Relaxed structures: Pnnm RuAs2(001) on P63/mmc LiO(0001)

1 cell of RuAs2(001) on 4 of LiO(0001), with [100] along [01-10]; the film is strained by +0.1% and −1.1% in the plane and +0.4% along its normal. The learned potential PET-MAD placed the film on the substrate, for up to three pairs of terminations. DFT then relaxed up to 6 Å on each side of the interface, with the rest of the substrate held and the rest of the film rigid, and the same atoms of each slab alone.

The strained slab of Pnnm RuAs2(001) alone (30 As and 15 Ru atoms), relaxed in r2SCAN+rVV10:
45
Lattice="-4.6507 -2.6851 0 3.1004 -5.3701 0 0 0 34.56" pbc="T T F"
As -3.298 -3.502 6.794
As 0.694 -3.201 6.795
Ru 2.574 -4.694 6.879
As 1.484 -6.29 8.242
As -0.987 -5.782 8.242
Ru -1.302 -3.351 8.284
Ru 2.573 -4.693 9.794
As -3.25 -3.518 9.769
As 0.644 -3.185 9.771
As 1.454 -6.3 11.275
As -0.96 -5.772 11.277
Ru -1.303 -3.351 11.274
Ru 2.571 -4.695 12.776
As -3.252 -3.513 12.774
As 0.646 -3.181 12.775
As 1.455 -6.299 14.277
As -0.96 -5.776 14.277
Ru -1.302 -3.35 14.276
Ru 2.571 -4.695 15.779
As -3.252 -3.513 15.777
As 0.646 -3.181 15.778
As 1.455 -6.299 17.28
As -0.96 -5.776 17.279
Ru -1.302 -3.35 17.279
Ru 2.571 -4.695 18.782
As -3.252 -3.513 18.78
As 0.646 -3.181 18.78
As 1.455 -6.299 20.282
As -0.96 -5.776 20.282
Ru -1.302 -3.35 20.281
Ru 2.571 -4.695 21.784
As -3.252 -3.513 21.783
As 0.646 -3.181 21.783
As 1.457 -6.296 23.287
As -0.96 -5.776 23.286
Ru -1.303 -3.349 23.286
Ru 2.573 -4.694 24.763
As -3.259 -3.512 24.784
As 0.654 -3.187 24.781
As 1.454 -6.296 26.311
As -0.957 -5.776 26.313
Ru -1.3 -3.349 26.262
Ru 2.571 -4.694 27.621
As -3.295 -3.509 27.747
As 0.695 -3.187 27.747
